Relaxed structures: P4/mmm MnGa(101) on Im-3m W(110)

2 cells of MnGa(101) on 7 of W(110), with [010] along [1-1-1]; the film is strained by +1.3% and −3.7% in the plane and +1.3% along its normal. The learned potential PET-MAD placed the film on the substrate, for up to three pairs of terminations. DFT then relaxed up to 6 Å on each side of the interface, with the rest of the substrate held and the rest of the film rigid, and the same atoms of each slab alone.

The interface (24 Ga, 24 Mn and 42 W atoms), relaxed in r2SCAN+rVV10:
90
Lattice="2.7356 0 0 -0.9119 18.0543 0 0 0 38.4" pbc="T T F"
W 0.913 1.292 6.917
W 0.001 3.871 6.917
W 1.825 6.451 6.917
W 0.913 9.03 6.917
W 0.001 11.609 6.917
W 1.825 14.188 6.917
W 0.913 16.767 6.917
W 0.001 0.001 9.069
W 1.825 2.58 9.069
W 0.913 5.16 9.069
W 0.001 7.739 9.069
W 1.825 10.318 9.069
W 0.913 12.897 9.069
W 0.001 15.476 9.069
W 0.912 1.29 11.296
W 0 3.869 11.296
W 1.824 6.448 11.296
W 0.912 9.027 11.296
W 0 11.606 11.296
W 1.824 14.185 11.296
W 0.912 16.765 11.296
W 0.006 0.01 13.515
W 1.841 2.594 13.53
W 0.897 12.893 13.528
W -0.003 15.477 13.513
W 0.924 5.172 13.552
W 0 7.742 13.561
W 1.814 10.313 13.55
W 0.939 1.298 15.743
W 1.802 14.199 15.739
W 0.916 16.775 15.721
W 0.039 3.875 15.775
W 1.845 6.456 15.823
W 0.892 9.041 15.821
W -0.034 11.623 15.772
W 0.017 15.514 17.931
W 1.822 18.045 17.946
W 1.874 2.522 17.971
W 1.002 5.124 18.038
W 1.734 10.386 18.03
W 0.876 12.986 17.966
W 0.003 7.761 18.07
Mn 0.459 1.145 20.229
Mn -0.589 14.429 20.207
Ga 0.868 16.802 20.151
Ga 1.392 3.452 20.349
Ga 1.294 12.022 20.333
Mn -0.079 5.64 20.375
Ga 1.361 7.75 20.4
Mn 0.047 9.86 20.38
Ga 1.726 0.42 22.447
Ga 1.015 13.937 22.509
Mn -0.438 16.196 22.453
Mn 0.19 2.679 22.558
Ga 1.432 4.966 22.58
Mn 0.008 7.207 22.617
Ga 1.314 9.437 22.599
Mn -0.175 11.683 22.564
Ga 0.935 15.636 24.717
Mn -0.552 17.889 24.702
Ga 1.606 2.083 24.754
Mn 0.122 4.343 24.767
Ga 1.39 6.604 24.793
Mn -0.073 8.857 24.787
Ga 1.176 11.121 24.772
Mn -0.318 13.381 24.753
Mn 0.268 1.5 26.976
Ga 1.522 3.757 26.976
Mn 0.04 6.013 26.976
Ga 1.294 8.27 26.976
Mn -0.188 10.527 26.976
Ga 1.066 12.784 26.976
Mn -0.416 15.041 26.976
Ga 0.838 17.297 26.976
Ga 1.666 0.894 29.206
Mn 0.184 3.151 29.206
Ga 1.438 5.408 29.206
Mn -0.044 7.665 29.206
Ga 1.21 9.921 29.206
Mn -0.272 12.178 29.206
Ga 0.982 14.435 29.206
Mn -0.5 16.692 29.206
Mn 0.329 0.289 31.437
Ga 1.583 2.546 31.437
Mn 0.101 4.802 31.437
Ga 1.355 7.059 31.437
Mn -0.127 9.316 31.437
Ga 1.127 11.573 31.437
Mn -0.355 13.83 31.437
Ga 0.899 16.086 31.437

The strained slab of P4/mmm MnGa(101) alone (24 Ga and 24 Mn atoms), relaxed in r2SCAN+rVV10:
48
Lattice="2.7356 0 0 -0.9119 18.0543 0 0 0 25.6" pbc="T T F"
Ga 1.585 3.282 7.085
Ga 1.357 7.796 7.085
Ga 1.129 12.309 7.085
Ga 0.901 16.823 7.085
Mn 0.346 1.022 7.242
Mn 0.118 5.536 7.242
Mn -0.11 10.049 7.242
Mn -0.338 14.563 7.242
Ga 1.724 0.382 9.455
Mn 0.237 2.66 9.506
Ga 1.496 4.896 9.455
Mn 0.009 7.174 9.506
Ga 1.269 9.409 9.455
Mn -0.219 11.687 9.506
Ga 1.041 13.923 9.455
Mn -0.447 16.201 9.506
Ga 1.632 2.084 11.697
Mn 0.15 4.343 11.692
Ga 1.404 6.597 11.697
Mn -0.078 8.857 11.692
Ga 1.176 11.111 11.697
Mn -0.306 13.37 11.692
Ga 0.948 15.624 11.697
Mn -0.534 17.884 11.692
Mn 0.293 1.477 13.915
Ga 1.547 3.734 13.915
Mn 0.065 5.99 13.915
Ga 1.319 8.247 13.915
Mn -0.163 10.504 13.915
Ga 1.091 12.761 13.915
Mn -0.391 15.018 13.915
Ga 0.863 17.274 13.915
Ga 1.691 0.871 16.146
Mn 0.209 3.128 16.146
Ga 1.463 5.385 16.146
Mn -0.018 7.642 16.146
Ga 1.235 9.898 16.146
Mn -0.246 12.155 16.146
Ga 1.007 14.412 16.146
Mn -0.474 16.669 16.146
Mn 0.354 0.266 18.377
Ga 1.608 2.523 18.377
Mn 0.126 4.779 18.377
Ga 1.38 7.036 18.377
Mn -0.102 9.293 18.377
Ga 1.152 11.55 18.377
Mn -0.33 13.807 18.377
Ga 0.924 16.063 18.377
